Relaxed structures: Fm-3m KI(110) on R-3m RbDyO2(10-14)

3 cells of KI(110) on 4 of RbDyO2(10-14), with [001] along [1-210]; the film is strained by +2.4% and −1.1% in the plane and −1.3% along its normal. The learned potential PET-MAD placed the film on the substrate, for up to three pairs of terminations. DFT then relaxed up to 6 Å on each side of the interface, with the rest of the substrate held and the rest of the film rigid, and the same atoms of each slab alone.

The interface (32 Dy, 24 I, 24 K, 64 O and 32 Rb atoms), relaxed in r2SCAN+rVV10:
176
Lattice="6.9329 0 0 0 15.2262 0 0 0 51.84" pbc="T T F"
Rb 1.742 4.134 6.643
Rb 5.208 4.134 6.643
Rb 1.742 11.747 6.643
Rb 5.208 11.747 6.643
O 3.462 6.509 6.931
O 6.929 6.509 6.931
O 3.462 14.122 6.931
O 6.929 14.122 6.931
Dy 1.731 0.283 7.192
Dy 5.197 0.283 7.192
Dy 1.731 7.896 7.192
Dy 5.197 7.896 7.192
O 3.464 1.851 7.299
O 6.93 1.851 7.299
O 3.464 9.465 7.299
O 6.93 9.465 7.299
O 1.732 0.466 9.367
O 5.198 0.466 9.367
O 1.732 8.079 9.367
O 5.198 8.079 9.367
Dy 3.465 2.004 9.575
Dy 6.932 2.004 9.575
Rb 0.003 5.701 9.58
Rb 3.469 5.701 9.58
Dy 3.465 9.617 9.575
Dy 6.932 9.617 9.575
Rb 0.003 13.315 9.58
Rb 3.469 13.315 9.58
O 1.732 3.46 9.86
O 5.198 3.46 9.86
O 1.732 11.073 9.86
O 5.198 11.073 9.86
O 0 2.028 11.913
O 3.466 2.028 11.913
O 0 9.642 11.913
O 3.466 9.642 11.913
Dy 1.733 3.528 12.162
Dy 5.2 3.528 12.162
Rb 1.733 7.334 12.162
Rb 5.2 7.334 12.162
Dy 1.733 11.141 12.162
Dy 5.2 11.141 12.162
Rb 1.733 14.948 12.162
Rb 5.2 14.948 12.162
O 0 5.027 12.412
O 3.466 5.027 12.412
O 0 12.64 12.412
O 3.466 12.64 12.412
O 1.733 3.607 14.466
O 5.2 3.607 14.466
O 1.733 11.22 14.466
O 5.2 11.22 14.466
Rb 0 1.3 14.716
Rb 3.466 1.3 14.716
Dy 0 5.106 14.716
Dy 3.466 5.106 14.716
Rb 0 8.913 14.716
Rb 3.466 8.913 14.716
Dy 0 12.719 14.716
Dy 3.466 12.719 14.716
O 1.733 6.606 14.966
O 5.2 6.606 14.966
O 1.733 14.219 14.966
O 5.2 14.219 14.966
O 0 5.185 17.02
O 3.466 5.185 17.02
O 0 12.798 17.02
O 3.466 12.798 17.02
Rb 1.733 2.878 17.27
Rb 5.2 2.878 17.27
Dy 1.733 6.685 17.27
Dy 5.2 6.685 17.27
Rb 1.733 10.491 17.27
Rb 5.2 10.491 17.27
Dy 1.733 14.298 17.27
Dy 5.2 14.298 17.27
O 0 0.571 17.519
O 3.466 0.571 17.519
O 0 8.184 17.519
O 3.466 8.184 17.519
O 1.733 6.763 19.574
O 5.2 6.763 19.574
O 1.733 14.377 19.574
O 5.2 14.377 19.574
Dy 0 0.65 19.823
Dy 3.466 0.65 19.823
Rb 0 4.456 19.823
Rb 3.466 4.456 19.823
Dy 0 8.263 19.823
Dy 3.466 8.263 19.823
Rb 0 12.069 19.823
Rb 3.466 12.069 19.823
O 1.733 2.149 20.073
O 5.2 2.149 20.073
O 1.733 9.762 20.073
O 5.2 9.762 20.073
O 3.471 0.727 22.133
O 6.93 0.727 22.132
O 3.474 8.338 22.13
O 6.928 8.338 22.13
Rb 5.201 6.074 22.338
Rb 5.201 13.681 22.287
Dy 1.734 2.171 22.415
Dy 5.201 2.185 22.385
Dy 1.734 9.8 22.396
Dy 5.201 9.806 22.366
Rb 1.734 6.11 22.486
Rb 1.735 13.713 22.465
O 0.04 3.722 22.641
O 3.429 3.723 22.639
O 0.026 11.34 22.607
O 3.443 11.34 22.606
O 5.2 2.343 24.619
O 5.201 9.955 24.617
O 1.736 2.286 24.748
O 1.736 9.939 24.664
Dy 3.501 3.865 24.804
Dy 6.901 3.863 24.807
Dy 3.508 11.491 24.778
Dy 6.896 11.49 24.781
O 5.202 12.921 24.805
O 5.202 5.258 24.887
Rb 3.531 0.007 25.247
Rb 3.529 7.745 25.248
Rb 6.877 7.741 25.245
Rb 6.88 0 25.257
O 1.736 12.8 25.324
O 1.735 5.203 25.368
K 1.745 6.125 27.925
K 1.752 1.861 28.005
I 5.219 11.572 28.039
K 1.75 11.892 27.981
I 5.219 1.682 28.146
I 5.213 6.571 28.305
I 1.757 9.135 30.327
I 1.758 14.391 30.341
K 5.224 14.211 30.433
K 5.224 9.158 30.51
I 1.757 4.041 30.591
K 5.223 4.093 30.616
K 1.76 1.549 32.943
I 5.226 1.549 32.943
K 1.76 6.624 32.943
I 5.226 6.624 32.943
K 1.76 11.699 32.943
I 5.226 11.699 32.943
I 1.76 4.086 35.391
K 5.226 4.086 35.391
I 1.76 9.162 35.391
K 5.226 9.162 35.391
I 1.76 14.237 35.391
K 5.226 14.237 35.391
K 1.76 1.549 37.838
I 5.226 1.549 37.838
K 1.76 6.624 37.838
I 5.226 6.624 37.838
K 1.76 11.699 37.838
I 5.226 11.699 37.838
I 1.76 4.086 40.286
K 5.226 4.086 40.286
I 1.76 9.162 40.286
K 5.226 9.162 40.286
I 1.76 14.237 40.286
K 5.226 14.237 40.286
I 5.23 1.549 42.728
I 5.23 6.624 42.728
I 5.23 11.7 42.728
K 1.763 1.551 42.773
K 1.763 6.626 42.773
K 1.763 11.702 42.773
K 5.226 4.083 45.038
K 5.226 9.159 45.038
K 5.226 14.234 45.038
I 1.758 4.093 45.157
I 1.758 9.168 45.157
I 1.758 14.244 45.157

The strained slab of Fm-3m KI(110) alone (24 I and 24 K atoms), relaxed in r2SCAN+rVV10:
48
Lattice="6.9329 0 0 0 15.2262 0 0 0 30.24" pbc="T T F"
I 5.237 1.548 6.575
I 5.238 6.622 6.582
I 5.237 11.696 6.576
K 1.773 1.543 6.693
K 1.771 6.614 6.695
K 1.768 11.692 6.698
I 1.767 4.08 9.014
K 5.236 4.078 8.964
I 1.78 9.158 9.015
K 5.247 9.157 8.96
I 1.773 14.233 9.01
K 5.241 14.235 8.96
K 1.775 1.544 11.451
I 5.241 1.544 11.451
K 1.775 6.62 11.451
I 5.241 6.62 11.451
K 1.775 11.695 11.451
I 5.241 11.695 11.451
I 1.775 4.082 13.899
K 5.241 4.082 13.899
I 1.775 9.157 13.899
K 5.241 9.157 13.899
I 1.775 14.233 13.899
K 5.241 14.233 13.899
K 1.775 1.544 16.347
I 5.241 1.544 16.347
K 1.775 6.62 16.347
I 5.241 6.62 16.347
K 1.775 11.695 16.347
I 5.241 11.695 16.347
I 1.775 4.082 18.794
K 5.241 4.082 18.794
I 1.775 9.157 18.794
K 5.241 9.157 18.794
I 1.775 14.233 18.794
K 5.241 14.233 18.794
I 5.245 1.544 21.236
I 5.245 6.62 21.236
I 5.245 11.695 21.236
K 1.779 1.547 21.282
K 1.779 6.622 21.282
K 1.779 11.697 21.282
K 5.241 4.079 23.546
K 5.241 9.154 23.546
K 5.241 14.23 23.546
I 1.773 4.088 23.665
I 1.773 9.164 23.665
I 1.773 14.239 23.665
